Relaxed structures: Pm-3m TiIr3(110) on Pnma CaZrO3(010)

3 cells of TiIr3(110) on 2 of CaZrO3(010), with [1-10] along [001]; the film is strained by +2.6% and +0.1% in the plane and −0.3% along its normal. The learned potential PET-MAD placed the film on the substrate, for up to three pairs of terminations. DFT then relaxed up to 6 Å on each side of the interface, with the rest of the substrate held and the rest of the film rigid, and the same atoms of each slab alone.

The interface (20 Ca, 45 Ir, 60 O, 15 Ti and 20 Zr atoms), relaxed in r2SCAN+rVV10:
160
Lattice="5.572 0 0 0 11.5311 0 0 0 46.08" pbc="T T F"
O 3.321 2.58 6.955
O 5.037 5.459 6.955
O 3.321 8.345 6.955
O 5.037 11.225 6.955
Ca 2.929 0.346 7.134
Ca 5.432 3.229 7.135
Ca 2.929 6.112 7.134
Ca 5.432 8.995 7.135
O 1.045 1.763 8.475
O 1.741 4.645 8.473
O 1.045 7.529 8.475
O 1.741 10.41 8.473
Zr 0.021 0.01 8.891
Zr 2.767 2.892 8.891
Zr 0.021 5.776 8.891
Zr 2.767 8.657 8.891
O 3.823 1.065 9.314
O 4.538 3.946 9.311
O 3.823 6.83 9.314
O 4.538 9.712 9.311
O 0.596 0.247 10.933
Ca 5.514 2.579 10.939
O 2.19 3.131 10.933
Ca 2.843 5.461 10.939
O 0.596 6.013 10.933
Ca 5.514 8.345 10.939
O 2.19 8.896 10.933
Ca 2.843 11.227 10.939
O 3.882 1.151 12.463
O 4.475 4.034 12.463
O 3.882 6.916 12.463
O 4.475 9.799 12.463
Zr 0 0 12.917
Zr 2.786 2.883 12.917
Zr 0 5.766 12.917
Zr 2.786 8.648 12.917
O 1.096 1.732 13.371
O 1.69 4.615 13.371
O 1.096 7.497 13.371
O 1.69 10.38 13.371
Ca 2.711 0.302 14.917
O 3.383 2.644 14.917
Ca 0.075 3.185 14.917
O 4.975 5.527 14.917
Ca 2.711 6.067 14.917
O 3.383 8.409 14.917
Ca 0.075 8.95 14.917
O 4.975 11.292 14.917
O 1.096 1.732 16.462
O 1.69 4.615 16.462
O 1.096 7.497 16.462
O 1.69 10.38 16.462
Zr 0 0 16.916
Zr 2.786 2.883 16.916
Zr 0 5.766 16.916
Zr 2.786 8.648 16.916
O 3.882 1.151 17.371
O 4.475 4.034 17.371
O 3.882 6.916 17.371
O 4.475 9.799 17.371
O 0.597 0.239 18.916
Ca 5.497 2.581 18.916
O 2.189 3.122 18.916
Ca 2.861 5.464 18.916
O 0.597 6.004 18.916
Ca 5.497 8.346 18.916
O 2.189 8.887 18.916
Ca 2.861 11.229 18.916
O 4.476 9.789 20.433
O 3.87 1.147 20.457
O 4.482 4.038 20.49
O 3.886 6.92 20.473
Zr 2.774 2.878 20.915
Zr 0.006 5.774 20.922
Zr 2.788 8.653 20.911
Zr 0.001 11.521 20.888
O 1.073 1.751 21.31
O 1.098 7.508 21.346
O 1.707 10.401 21.3
O 1.692 4.628 21.364
Ca 2.723 0.26 22.848
O 3.402 2.635 22.916
Ca 0.052 3.232 22.86
O 3.371 8.46 22.947
Ca 0.057 8.85 22.908
O 4.925 11.239 22.859
O 4.984 5.593 22.973
Ca 2.726 6.055 22.953
O 1.158 1.636 24.15
O 1.475 10.226 24.21
O 1.578 4.473 24.319
O 1.273 7.327 24.356
Zr 0.042 0.089 24.757
Zr 2.692 2.79 24.878
Zr 2.712 8.796 24.902
Zr 0.108 5.764 24.953
O 3.865 1.09 25.322
O 4.384 4.026 25.321
O 4.11 7.156 25.355
O 4.195 10.102 25.434
Ti 3.9 11.346 27.049
Ti 4.317 3.765 27.22
Ti 4.212 7.481 27.233
Ir 1.48 3.678 27.295
Ir 1.399 7.566 27.289
Ir 1.254 11.391 27.302
Ir 2.777 1.78 28.43
Ir 5.553 1.779 28.425
Ir 5.569 5.617 28.361
Ir 2.761 9.47 28.407
Ir 5.55 9.457 28.445
Ir 2.778 5.622 28.45
Ir 4.167 3.7 29.841
Ir 4.166 7.541 29.847
Ir 4.161 11.383 29.773
Ti 1.369 3.695 29.875
Ti 1.381 7.538 29.852
Ti 1.403 11.388 29.909
Ir 5.563 1.77 31.148
Ir 2.776 1.773 31.151
Ir 2.772 5.619 31.162
Ir 5.569 5.622 31.154
Ir 2.775 9.466 31.152
Ir 5.564 9.467 31.152
Ir 1.383 3.699 32.51
Ti 4.17 3.697 32.51
Ir 1.383 7.542 32.51
Ti 4.17 7.54 32.51
Ir 1.383 11.386 32.51
Ti 4.17 11.384 32.51
Ir 2.776 1.776 33.863
Ir 5.564 1.774 33.864
Ir 2.776 5.62 33.863
Ir 5.564 5.618 33.864
Ir 2.776 9.463 33.863
Ir 5.564 9.462 33.864
Ti 1.383 3.699 35.231
Ir 4.171 3.698 35.203
Ti 1.383 7.542 35.231
Ir 4.171 7.542 35.203
Ti 1.383 11.386 35.231
Ir 4.171 11.385 35.203
Ir 2.785 1.773 36.56
Ir 5.557 1.777 36.561
Ir 2.785 5.617 36.56
Ir 5.557 5.62 36.561
Ir 2.785 9.461 36.56
Ir 5.557 9.464 36.561
Ir 1.385 3.699 37.941
Ti 4.174 3.702 37.928
Ir 1.385 7.542 37.941
Ti 4.174 7.546 37.928
Ir 1.385 11.386 37.941
Ti 4.174 11.389 37.928
Ir 2.837 1.778 39.15
Ir 5.514 1.775 39.153
Ir 2.837 5.621 39.15
Ir 5.514 5.619 39.153
Ir 2.837 9.465 39.15
Ir 5.514 9.463 39.153

The strained slab of Pm-3m TiIr3(110) alone (45 Ir and 15 Ti atoms), relaxed in r2SCAN+rVV10:
60
Lattice="5.572 0 0 0 11.5311 0 0 0 25.6" pbc="T T F"
Ir 1.385 3.707 6.88
Ti 4.17 3.708 6.89
Ir 1.385 7.55 6.88
Ti 4.17 7.552 6.89
Ir 1.385 11.394 6.88
Ti 4.17 11.396 6.89
Ir 2.786 1.785 7.993
Ir 5.555 1.785 7.993
Ir 2.786 5.628 7.993
Ir 5.555 5.629 7.993
Ir 2.786 9.472 7.993
Ir 5.555 9.472 7.993
Ti 1.384 3.709 9.437
Ir 4.171 3.707 9.389
Ti 1.384 7.552 9.437
Ir 4.171 7.551 9.389
Ti 1.384 11.396 9.437
Ir 4.171 11.394 9.389
Ir 2.777 1.785 10.759
Ir 5.564 1.786 10.759
Ir 2.777 5.629 10.759
Ir 5.564 5.629 10.759
Ir 2.777 9.473 10.759
Ir 5.564 9.473 10.759
Ir 1.384 3.709 12.105
Ti 4.17 3.707 12.106
Ir 1.384 7.552 12.105
Ti 4.17 7.55 12.106
Ir 1.384 11.396 12.105
Ti 4.17 11.394 12.106
Ir 2.777 1.786 13.459
Ir 5.565 1.784 13.46
Ir 2.777 5.63 13.459
Ir 5.565 5.628 13.46
Ir 2.777 9.473 13.459
Ir 5.565 9.472 13.46
Ti 1.384 3.709 14.826
Ir 4.172 3.708 14.799
Ti 1.384 7.552 14.826
Ir 4.172 7.552 14.799
Ti 1.384 11.396 14.826
Ir 4.172 11.395 14.799
Ir 2.786 1.783 16.156
Ir 5.558 1.787 16.157
Ir 2.786 5.627 16.156
Ir 5.558 5.63 16.157
Ir 2.786 9.471 16.156
Ir 5.558 9.474 16.157
Ir 1.386 3.709 17.536
Ti 4.175 3.712 17.523
Ir 1.386 7.552 17.536
Ti 4.175 7.556 17.523
Ir 1.386 11.396 17.536
Ti 4.175 11.399 17.523
Ir 2.837 1.788 18.746
Ir 5.515 1.785 18.748
Ir 2.837 5.631 18.746
Ir 5.515 5.629 18.748
Ir 2.837 9.475 18.746
Ir 5.515 9.473 18.748

The interface (20 Ca, 45 Ir, 60 O, 15 Ti and 20 Zr atoms), relaxed in r2SCAN+rVV10:
160
Lattice="5.572 0 0 0 11.5311 0 0 0 46.08" pbc="T T F"
O 3.321 2.58 7.035
O 5.037 5.459 7.035
O 3.321 8.345 7.035
O 5.037 11.225 7.035
Ca 2.929 0.346 7.214
Ca 5.432 3.229 7.215
Ca 2.929 6.112 7.214
Ca 5.432 8.995 7.215
O 1.045 1.763 8.555
O 1.741 4.645 8.553
O 1.045 7.529 8.555
O 1.741 10.41 8.553
Zr 0.021 0.01 8.97
Zr 2.767 2.892 8.97
Zr 0.021 5.776 8.97
Zr 2.767 8.657 8.97
O 3.823 1.065 9.394
O 4.538 3.946 9.391
O 3.823 6.83 9.394
O 4.538 9.712 9.391
O 0.596 0.247 11.013
Ca 5.514 2.579 11.018
O 2.19 3.131 11.012
Ca 2.843 5.461 11.019
O 0.596 6.013 11.013
Ca 5.514 8.345 11.018
O 2.19 8.896 11.012
Ca 2.843 11.227 11.019
O 3.882 1.151 12.543
O 4.475 4.034 12.543
O 3.882 6.916 12.543
O 4.475 9.799 12.543
Zr 0 0 12.997
Zr 2.786 2.883 12.997
Zr 0 5.766 12.997
Zr 2.786 8.648 12.997
O 1.096 1.732 13.451
O 1.69 4.615 13.451
O 1.096 7.497 13.451
O 1.69 10.38 13.451
Ca 2.711 0.302 14.996
O 3.383 2.644 14.996
Ca 0.075 3.185 14.996
O 4.975 5.527 14.996
Ca 2.711 6.067 14.996
O 3.383 8.409 14.996
Ca 0.075 8.95 14.996
O 4.975 11.292 14.996
O 1.096 1.732 16.542
O 1.69 4.615 16.542
O 1.096 7.497 16.542
O 1.69 10.38 16.542
Zr 0 0 16.996
Zr 2.786 2.883 16.996
Zr 0 5.766 16.996
Zr 2.786 8.648 16.996
O 3.882 1.151 17.45
O 4.475 4.034 17.45
O 3.882 6.916 17.45
O 4.475 9.799 17.45
O 0.597 0.239 18.996
Ca 5.497 2.581 18.996
O 2.189 3.122 18.996
Ca 2.861 5.464 18.996
O 0.597 6.004 18.996
Ca 5.497 8.346 18.996
O 2.189 8.887 18.996
Ca 2.861 11.229 18.996
O 4.449 4.027 20.473
O 3.862 6.912 20.547
O 3.893 1.153 20.552
O 4.486 9.806 20.591
Zr 5.57 5.729 20.946
Zr 0.018 0.016 21.018
Zr 2.779 2.874 20.991
Zr 2.759 8.646 20.994
O 1.714 4.643 21.351
O 1.053 7.516 21.383
O 1.074 1.763 21.473
O 1.709 10.396 21.536
O 4.915 5.371 22.894
Ca 2.719 6.024 22.87
O 3.296 2.689 23.031
O 3.368 8.369 22.976
Ca 0.03 9.011 22.96
Ca 0.035 3.024 23.123
O 5.081 11.397 23.055
Ca 2.754 0.276 23.204
O 1.109 7.407 24.234
O 1.566 4.523 24.345
O 1.211 1.62 24.84
Zr 0.005 5.827 24.754
O 1.546 10.164 24.828
Zr 2.803 3.073 25.026
Zr 2.766 8.439 24.968
O 3.918 1.233 25.145
O 4.375 9.725 25.082
Zr 5.521 11.483 25.145
O 3.722 6.63 25.173
O 4.502 4.08 25.421
Ir 1.282 1.742 27.066
Ir 4.106 1.677 27.144
Ir 4.032 5.607 27.057
Ir 4.25 9.526 27.13
Ir 1.367 9.6 27.083
Ir 1.384 5.603 27.186
Ir 2.784 7.558 28.335
Ti 5.53 3.618 28.35
Ir 2.774 3.676 28.39
Ti 5.549 7.622 28.364
Ir 2.753 11.396 28.449
Ti 5.517 11.406 28.513
Ir 1.351 1.788 29.734
Ir 4.166 5.621 29.702
Ir 1.346 9.451 29.728
Ir 4.153 1.798 29.771
Ir 1.346 5.624 29.755
Ir 4.132 9.455 29.755
Ti 2.752 3.718 31.095
Ir 5.529 3.719 31.086
Ti 2.749 7.53 31.078
Ir 5.516 7.535 31.086
Ti 2.739 11.386 31.09
Ir 5.525 11.385 31.125
Ir 1.354 1.781 32.452
Ir 4.141 1.779 32.453
Ir 1.354 5.624 32.452
Ir 4.141 5.623 32.453
Ir 1.354 9.468 32.452
Ir 4.141 9.466 32.453
Ir 2.746 3.703 33.806
Ti 5.533 3.701 33.807
Ir 2.746 7.547 33.806
Ti 5.533 7.545 33.807
Ir 2.746 11.391 33.806
Ti 5.533 11.389 33.807
Ir 1.355 1.779 35.163
Ir 4.143 1.779 35.163
Ir 1.355 5.623 35.163
Ir 4.143 5.622 35.163
Ir 1.355 9.467 35.163
Ir 4.143 9.466 35.163
Ti 2.744 3.703 36.487
Ir 5.537 3.703 36.513
Ti 2.744 7.547 36.487
Ir 5.537 7.546 36.513
Ti 2.744 11.391 36.487
Ir 5.537 11.39 36.513
Ir 1.354 1.778 37.922
Ir 4.147 1.778 37.916
Ir 1.354 5.622 37.922
Ir 4.147 5.622 37.916
Ir 1.354 9.466 37.922
Ir 4.147 9.466 37.916
Ti 5.533 3.704 39.013
Ti 5.533 7.548 39.013
Ti 5.533 11.391 39.013
Ir 2.752 3.7 39.059
Ir 2.752 7.543 39.059
Ir 2.752 11.387 39.059

The strained slab of Pm-3m TiIr3(110) alone (45 Ir and 15 Ti atoms), relaxed in r2SCAN+rVV10:
60
Lattice="5.572 0 0 0 11.5311 0 0 0 25.6" pbc="T T F"
Ir 1.266 1.767 6.855
Ir 4.2 1.767 6.854
Ir 1.266 5.61 6.855
Ir 4.2 5.611 6.854
Ir 1.266 9.454 6.855
Ir 4.2 9.454 6.854
Ir 2.733 3.689 8.061
Ti 5.518 3.689 8.108
Ir 2.733 7.532 8.061
Ti 5.518 7.532 8.108
Ir 2.733 11.376 8.061
Ti 5.518 11.376 8.108
Ir 1.339 1.767 9.443
Ir 4.126 1.767 9.443
Ir 1.339 5.611 9.443
Ir 4.126 5.611 9.443
Ir 1.339 9.454 9.443
Ir 4.126 9.454 9.443
Ti 2.733 3.689 10.806
Ir 5.519 3.689 10.8
Ti 2.733 7.532 10.806
Ir 5.519 7.532 10.8
Ti 2.733 11.376 10.806
Ir 5.519 11.376 10.8
Ir 1.339 1.768 12.141
Ir 4.127 1.766 12.142
Ir 1.339 5.611 12.141
Ir 4.127 5.61 12.142
Ir 1.339 9.455 12.141
Ir 4.127 9.453 12.142
Ir 2.732 3.69 13.495
Ti 5.518 3.688 13.495
Ir 2.732 7.534 13.495
Ti 5.518 7.532 13.495
Ir 2.732 11.377 13.495
Ti 5.518 11.376 13.495
Ir 1.341 1.766 14.851
Ir 4.129 1.766 14.852
Ir 1.341 5.61 14.851
Ir 4.129 5.609 14.852
Ir 1.341 9.454 14.851
Ir 4.129 9.453 14.852
Ti 2.73 3.69 16.175
Ir 5.522 3.689 16.201
Ti 2.73 7.534 16.175
Ir 5.522 7.533 16.201
Ti 2.73 11.378 16.175
Ir 5.522 11.377 16.201
Ir 1.34 1.765 17.61
Ir 4.133 1.765 17.605
Ir 1.34 5.609 17.61
Ir 4.133 5.609 17.605
Ir 1.34 9.453 17.61
Ir 4.133 9.452 17.605
Ir 2.737 3.687 18.748
Ti 5.519 3.691 18.701
Ir 2.737 7.53 18.748
Ti 5.519 7.534 18.701
Ir 2.737 11.374 18.748
Ti 5.519 11.378 18.701

The interface (20 Ca, 45 Ir, 60 O, 15 Ti and 20 Zr atoms), relaxed in r2SCAN+rVV10:
160
Lattice="5.572 0 0 0 11.5311 0 0 0 46.08" pbc="T T F"
O 3.847 1.101 6.876
O 4.512 3.982 6.874
O 3.847 6.866 6.876
O 4.512 9.748 6.874
Zr 5.446 0.007 7.299
Zr 2.91 2.891 7.299
Zr 5.446 5.772 7.299
Zr 2.91 8.656 7.299
O 1.19 1.575 7.655
O 1.596 4.459 7.655
O 1.19 7.341 7.655
O 1.596 10.224 7.655
Ca 2.647 0.253 9.094
Ca 0.138 3.136 9.095
Ca 2.647 6.018 9.094
Ca 0.138 8.901 9.095
O 3.409 2.646 9.211
O 4.949 5.529 9.211
O 3.409 8.411 9.211
O 4.949 11.294 9.211
O 1.104 1.714 10.735
O 1.682 4.597 10.735
O 1.104 7.48 10.735
O 1.682 10.362 10.735
Zr 2.782 2.864 11.218
Zr 0.004 5.747 11.22
Zr 2.782 8.63 11.218
Zr 0.004 11.513 11.22
O 3.882 1.151 11.663
O 4.475 4.034 11.663
O 3.882 6.916 11.663
O 4.475 9.799 11.663
O 0.597 0.239 13.208
Ca 5.497 2.581 13.208
O 2.189 3.122 13.208
Ca 2.861 5.464 13.208
O 0.597 6.004 13.208
Ca 5.497 8.346 13.208
O 2.189 8.887 13.208
Ca 2.861 11.229 13.208
O 3.882 1.151 14.754
O 4.475 4.034 14.754
O 3.882 6.916 14.754
O 4.475 9.799 14.754
Zr 0 0 15.208
Zr 2.786 2.883 15.208
Zr 0 5.766 15.208
Zr 2.786 8.648 15.208
O 1.096 1.732 15.662
O 1.69 4.615 15.662
O 1.096 7.497 15.662
O 1.69 10.38 15.662
Ca 2.711 0.302 17.207
O 3.383 2.644 17.207
Ca 0.075 3.185 17.207
O 4.975 5.527 17.207
Ca 2.711 6.067 17.207
O 3.383 8.409 17.207
Ca 0.075 8.95 17.207
O 4.975 11.292 17.207
O 1.096 1.732 18.753
O 1.69 4.615 18.753
O 1.096 7.497 18.753
O 1.69 10.38 18.753
Zr 0 0 19.207
Zr 2.786 2.883 19.207
Zr 0 5.766 19.207
Zr 2.786 8.648 19.207
O 3.882 1.151 19.661
O 4.475 4.034 19.661
O 3.882 6.916 19.661
O 4.475 9.799 19.661
Ca 5.528 2.606 21.143
O 0.605 0.209 21.182
O 2.163 3.169 21.154
Ca 2.828 5.485 21.168
Ca 5.507 8.325 21.216
O 2.225 8.841 21.245
Ca 2.837 11.21 21.151
O 0.556 6.024 21.257
O 3.862 1.125 22.623
O 4.477 4.064 22.609
O 3.84 6.88 22.78
O 4.485 9.781 22.816
Zr 5.517 0.067 23.138
Zr 2.838 2.971 23.199
Zr 5.488 5.724 23.31
Zr 2.82 8.615 23.256
O 1.138 1.693 23.527
O 1.645 10.33 23.631
O 1.606 4.579 23.724
O 1.114 7.457 23.785
Ca 2.7 0.398 24.837
O 3.499 2.533 24.977
Ca 0.145 9.224 25.012
Ca 0.118 2.965 25.082
Ca 2.588 6.133 25.169
O 4.908 11.516 25.208
O 4.704 5.166 25.257
O 3.655 8.301 25.258
Ti 4.59 0.457 27.165
Ti 4.385 4.598 27.18
Ti 4.028 8.252 27.222
Ir 1.633 0.595 27.444
Ir 1.576 4.399 27.424
Ir 1.407 8.254 27.442
Ir 0.084 2.503 28.4
Ir 2.991 2.512 28.476
Ir 0.137 6.338 28.512
Ir 2.956 6.342 28.459
Ir 0.105 10.175 28.479
Ir 2.936 10.187 28.482
Ir 4.327 0.582 29.867
Ir 4.327 4.421 29.881
Ir 4.323 8.263 29.896
Ti 1.502 0.587 29.967
Ti 1.527 4.411 29.959
Ti 1.584 8.278 29.981
Ir 0.14 2.503 31.223
Ir 2.93 2.498 31.215
Ir 0.143 6.344 31.231
Ir 2.931 6.337 31.232
Ir 0.142 10.189 31.228
Ir 2.933 10.196 31.224
Ir 1.536 0.579 32.579
Ti 4.323 0.578 32.58
Ir 1.536 4.423 32.579
Ti 4.323 4.421 32.58
Ir 1.536 8.267 32.579
Ti 4.323 8.265 32.58
Ir 0.146 2.499 33.933
Ir 2.93 2.501 33.932
Ir 0.146 6.343 33.933
Ir 2.93 6.344 33.932
Ir 0.146 10.186 33.933
Ir 2.93 10.188 33.932
Ti 1.537 0.58 35.3
Ir 4.324 0.579 35.272
Ti 1.537 4.423 35.3
Ir 4.324 4.423 35.272
Ti 1.537 8.267 35.3
Ir 4.324 8.266 35.272
Ir 0.139 2.501 36.63
Ir 2.939 2.498 36.629
Ir 0.139 6.345 36.63
Ir 2.939 6.342 36.629
Ir 0.139 10.189 36.63
Ir 2.939 10.185 36.629
Ir 1.539 0.58 38.01
Ti 4.328 0.583 37.997
Ir 1.539 4.423 38.01
Ti 4.328 4.427 37.997
Ir 1.539 8.267 38.01
Ti 4.328 8.27 37.997
Ir 0.096 2.5 39.222
Ir 2.99 2.502 39.22
Ir 0.096 6.343 39.222
Ir 2.99 6.346 39.22
Ir 0.096 10.187 39.222
Ir 2.99 10.19 39.22
